Relaxed structures: Ag(111) on MgF2(100) (rutile structure)

The metal film is strained to fit the substrate, and the learned potential PET-MAD placed it. DFT then relaxed the substrate's upper half and the film's two nearest planes, with the rest of the film rigid.

The substrate's slab alone (40 F and 20 Mg atoms), relaxed in r2SCAN+rVV10:
60
Lattice="-4.6043 -6.0764 0 9.2085 -3.0382 0 0 0 29.7566" pbc="T T F"
F -2.977 -6.079 5.5
F 1.627 -6.079 5.5
F 6.231 -6.079 5.5
F 1.627 -3.041 5.5
F 6.231 -3.041 5.5
Mg 2.238 -7.598 6.459
Mg -2.367 -4.56 6.459
Mg 2.238 -4.56 6.459
Mg 6.842 -4.56 6.459
Mg 2.238 -1.522 6.459
F -1.298 -6.078 7.314
F 3.306 -6.078 7.314
F -1.298 -3.04 7.314
F 3.306 -3.04 7.314
F 7.91 -3.04 7.314
F 0.943 -7.597 7.907
F 5.547 -7.597 7.907
F 0.943 -4.559 7.907
F 5.547 -4.559 7.907
F 0.943 -1.52 7.907
Mg 0.001 -6.077 8.783
Mg 4.606 -6.077 8.783
Mg 0.001 -3.039 8.783
Mg 4.606 -3.039 8.783
Mg 0.001 -0.001 8.783
F 3.696 -7.595 9.692
F -0.908 -4.557 9.692
F 3.696 -4.557 9.692
F -0.908 -1.519 9.692
F 3.696 -1.519 9.692
F -3.211 -6.076 10.178
F 1.394 -6.076 10.178
F 5.998 -6.076 10.178
F 1.394 -3.038 10.178
F 5.998 -3.038 10.178
Mg 2.303 -7.596 11.086
Mg -2.301 -4.558 11.086
Mg 2.303 -4.558 11.086
Mg 6.908 -4.558 11.086
Mg 2.303 -1.52 11.086
F -1.36 -6.078 11.963
F 3.245 -6.078 11.963
F -1.36 -3.04 11.963
F 3.245 -3.04 11.963
F 7.849 -3.04 11.963
F 1.003 -7.598 12.554
F 5.608 -7.598 12.554
F 1.003 -4.56 12.554
F 5.608 -4.56 12.554
F 1.003 -1.522 12.554
Mg -0.064 -6.08 13.409
Mg 4.54 -6.08 13.409
Mg -0.064 -3.042 13.409
Mg 4.54 -3.042 13.409
Mg 9.144 -3.042 13.409
F 3.933 -7.599 14.371
F -0.671 -4.561 14.371
F 3.933 -4.561 14.371
F -0.671 -1.523 14.371
F 3.933 -1.523 14.371

The strained film alone (40 Ag atoms), relaxed in r2SCAN+rVV10:
40
Lattice="-4.6043 -6.0764 0 9.2085 -3.0382 0 0 0 29.7566" pbc="T T F"
Ag 3.742 -7.99 16.595
Ag -0.862 -6.471 16.595
Ag 1.9 -5.863 16.595
Ag 4.663 -5.255 16.595
Ag 7.425 -4.648 16.595
Ag -2.704 -4.344 16.595
Ag 0.059 -3.736 16.595
Ag 2.821 -3.129 16.595
Ag 5.584 -2.521 16.595
Ag 0.979 -1.002 16.595
Ag 0.704 -6.983 18.98
Ag 3.466 -6.375 18.98
Ag 6.229 -5.768 18.98
Ag -3.901 -5.464 18.98
Ag -1.138 -4.856 18.98
Ag 1.625 -4.249 18.98
Ag 4.387 -3.641 18.98
Ag 7.15 -3.033 18.98
Ag -0.217 -2.122 18.98
Ag 2.545 -1.514 18.98
Ag 2.253 -7.492 21.337
Ag 5.016 -6.884 21.337
Ag -2.351 -5.973 21.337
Ag 0.412 -5.365 21.337
Ag 3.174 -4.757 21.337
Ag 5.937 -4.15 21.337
Ag 8.699 -3.542 21.337
Ag -1.43 -3.238 21.337
Ag 1.332 -2.631 21.337
Ag 4.095 -2.023 21.337
Ag 3.788 -7.998 23.69
Ag -0.816 -6.479 23.69
Ag 1.946 -5.871 23.69
Ag 4.709 -5.264 23.69
Ag 7.471 -4.656 23.69
Ag -2.658 -4.352 23.69
Ag 0.105 -3.745 23.69
Ag 2.867 -3.137 23.69
Ag 5.63 -2.529 23.69
Ag 1.025 -1.01 23.69
